Relaxed structures: Fm-3m NiSi2(111) on P63/mmc Hf2S(0001)

7 cells of NiSi2(111) on 9 of Hf2S(0001), with [12-3] along [11-20]; the film is strained by +0.4% and +0.4% in the plane and −0.1% along its normal. The learned potential PET-MAD placed the film on the substrate, for up to three pairs of terminations. DFT then relaxed up to 6 Å on each side of the interface, with the rest of the substrate held and the rest of the film rigid, and the same atoms of each slab alone.

The interface (36 Hf, 28 Ni, 18 S and 56 Si atoms), relaxed in r2SCAN+rVV10:
138
Lattice="10.0973 0 0 -5.0486 8.7445 0 0 0 35.84" pbc="T T F"
S 1.681 2.911 6.684
S 5.047 2.911 6.684
S 8.412 2.911 6.684
S -0.002 5.826 6.684
S 3.364 5.826 6.684
S 6.73 5.826 6.684
S -1.685 8.741 6.684
S 1.681 8.741 6.684
S 5.047 8.741 6.684
Hf 0.001 1.94 8.219
Hf 3.367 1.94 8.219
Hf 6.732 1.94 8.219
Hf -1.682 4.855 8.219
Hf 1.684 4.855 8.219
Hf 5.049 4.855 8.219
Hf -3.365 7.77 8.219
Hf 0.001 7.77 8.219
Hf 3.367 7.77 8.219
Hf 1.683 0.971 10.629
Hf 5.048 0.971 10.629
Hf 8.414 0.971 10.629
Hf 0 3.886 10.629
Hf 3.366 3.886 10.629
Hf 6.731 3.886 10.629
Hf -1.683 6.801 10.629
Hf 1.683 6.801 10.629
Hf 5.048 6.801 10.629
S 3.336 0.007 12.393
S 6.69 0.032 12.371
S -1.633 2.935 12.371
S 1.663 2.906 12.389
S 5.066 2.903 12.388
S 3.365 5.849 12.388
S 6.74 5.798 12.392
S 0.023 5.853 12.391
S 5.04 8.693 12.37
Hf 1.557 0.922 14.147
Hf 8.417 0.975 14.053
Hf 6.835 3.791 14.148
Hf 3.365 3.883 14.089
Hf -1.682 6.797 14.113
Hf 1.714 6.936 14.149
Hf 4.922 1.002 14.185
Hf 0.099 3.989 14.186
Hf 5.087 6.668 14.185
Hf 6.709 1.598 16.465
Hf -0.282 2.134 16.461
Hf 2.852 2.126 16.49
Hf 5.143 4.315 16.484
Hf 2.115 5.216 16.494
Hf -3.294 7.714 16.549
Hf -0.082 7.729 16.542
Hf 3.682 7.937 16.455
Hf -1.664 4.937 16.55
Si 4.452 1.822 18.409
Si 1.054 3.976 18.413
Si 4.617 5.84 18.42
Si 0.432 0.545 18.49
Si 7.728 3.008 18.495
Si 1.945 8.11 18.482
Si -1.678 6.799 18.591
Ni 2.723 0.203 19.133
Ni 3.372 3.884 19.086
Ni 6.883 5.165 19.131
Ni 0.51 6.289 19.128
Ni 6.329 1.39 19.441
Ni -0.274 2.573 19.437
Ni 4.052 7.694 19.434
Si 1.959 2.22 19.988
Si 5.52 3.501 19.991
Si -1.011 4.696 19.984
Si 2.635 5.944 19.99
Si -3.839 7.279 19.983
Si -0.185 8.436 19.989
Si 8.423 0.97 20.147
Si 2.686 0.156 21.493
Si 3.377 3.884 21.453
Si 6.949 5.151 21.492
Si 0.496 6.346 21.489
Si 6.279 1.396 21.666
Si -0.231 2.614 21.663
Si 4.079 7.643 21.661
Ni 1.975 2.223 22.344
Ni 5.525 3.498 22.346
Ni -0.978 4.732 22.324
Ni 2.647 5.937 22.344
Ni -3.806 7.241 22.323
Ni -0.219 8.429 22.327
Ni 8.432 0.97 22.454
Si 0.527 0.561 23.122
Si 4.12 1.795 23.109
Si 7.695 3.074 23.12
Si 1.209 4.294 23.108
Si 4.827 5.566 23.11
Si -1.666 6.8 23.125
Si 1.935 8.024 23.124
Si 8.441 0.96 24.685
Si 1.95 2.209 24.685
Si 5.556 3.459 24.685
Si -0.935 4.708 24.685
Si 2.671 5.957 24.685
Si -3.82 7.206 24.685
Si -0.214 8.456 24.685
Ni 0.506 0.545 25.428
Ni 4.112 1.794 25.428
Ni 7.719 3.043 25.428
Ni 1.227 4.293 25.428
Ni 4.834 5.542 25.428
Ni -1.658 6.791 25.428
Ni 1.949 8.04 25.428
Si 2.671 0.128 26.218
Si 6.277 1.377 26.218
Si -0.214 2.626 26.218
Si 3.392 3.875 26.218
Si 6.998 5.124 26.218
Si 0.507 6.374 26.218
Si 4.113 7.623 26.218
Si 0.505 0.548 27.791
Si 4.112 1.798 27.791
Si 7.718 3.047 27.791
Si 1.227 4.296 27.791
Si 4.833 5.545 27.791
Si -1.658 6.794 27.791
Si 1.948 8.044 27.791
Ni 2.669 0.133 28.503
Ni 6.275 1.382 28.503
Ni -0.216 2.631 28.503
Ni 3.39 3.88 28.503
Ni 6.996 5.129 28.503
Ni 0.505 6.379 28.503
Ni 4.111 7.628 28.503
Si 8.44 0.965 29.26
Si 1.949 2.215 29.26
Si 5.555 3.464 29.26
Si -0.936 4.713 29.26
Si 2.67 5.962 29.26
Si -3.821 7.211 29.26
Si -0.215 8.461 29.26

The strained slab of Fm-3m NiSi2(111) alone (28 Ni and 56 Si atoms), relaxed in r2SCAN+rVV10:
84
Lattice="10.0973 0 0 -5.0486 8.7445 0 0 0 24" pbc="T T F"
Si 0.478 0.545 6.685
Si 4.084 1.794 6.685
Si 7.691 3.043 6.685
Si 1.2 4.293 6.685
Si 4.806 5.542 6.685
Si -1.686 6.791 6.685
Si 1.921 8.04 6.685
Ni 2.643 0.132 7.395
Ni 6.249 1.381 7.395
Ni -0.242 2.63 7.395
Ni 3.364 3.879 7.395
Ni 6.97 5.128 7.395
Ni 0.479 6.378 7.395
Ni 4.085 7.627 7.395
Si 8.412 0.967 8.087
Si 1.921 2.217 8.087
Si 5.527 3.466 8.087
Si -0.964 4.715 8.087
Si 2.642 5.964 8.087
Si -3.849 7.213 8.087
Si -0.243 8.463 8.087
Si 2.65 0.13 9.671
Si 6.256 1.379 9.671
Si -0.235 2.628 9.671
Si 3.371 3.877 9.671
Si 6.977 5.126 9.671
Si 0.486 6.376 9.671
Si 4.092 7.625 9.671
Ni 8.424 0.966 10.448
Ni 1.933 2.215 10.448
Ni 5.539 3.464 10.448
Ni -0.952 4.713 10.448
Ni 2.654 5.963 10.448
Ni -3.837 7.212 10.448
Ni -0.231 8.461 10.448
Si 0.492 0.551 11.218
Si 4.098 1.8 11.218
Si 7.705 3.05 11.218
Si 1.214 4.299 11.218
Si 4.82 5.548 11.218
Si -1.671 6.797 11.218
Si 1.935 8.046 11.218
Si 8.434 0.964 12.781
Si 1.943 2.213 12.781
Si 5.549 3.463 12.781
Si -0.942 4.712 12.781
Si 2.664 5.961 12.781
Si -3.827 7.21 12.781
Si -0.221 8.46 12.781
Ni 0.499 0.549 13.525
Ni 4.105 1.798 13.525
Ni 7.712 3.047 13.525
Ni 1.221 4.297 13.525
Ni 4.827 5.546 13.525
Ni -1.665 6.795 13.525
Ni 1.942 8.044 13.525
Si 2.664 0.132 14.314
Si 6.27 1.381 14.314
Si -0.221 2.63 14.314
Si 3.385 3.879 14.314
Si 6.991 5.128 14.314
Si 0.5 6.378 14.314
Si 4.106 7.627 14.314
Si 0.498 0.552 15.888
Si 4.105 1.802 15.888
Si 7.711 3.051 15.888
Si 1.22 4.3 15.888
Si 4.826 5.549 15.888
Si -1.665 6.798 15.888
Si 1.941 8.048 15.888
Ni 2.662 0.137 16.6
Ni 6.268 1.386 16.6
Ni -0.223 2.635 16.6
Ni 3.383 3.884 16.6
Ni 6.989 5.133 16.6
Ni 0.498 6.383 16.6
Ni 4.104 7.632 16.6
Si 8.433 0.969 17.356
Si 1.942 2.219 17.356
Si 5.548 3.468 17.356
Si -0.943 4.717 17.356
Si 2.663 5.966 17.356
Si -3.828 7.215 17.356
Si -0.222 8.465 17.356
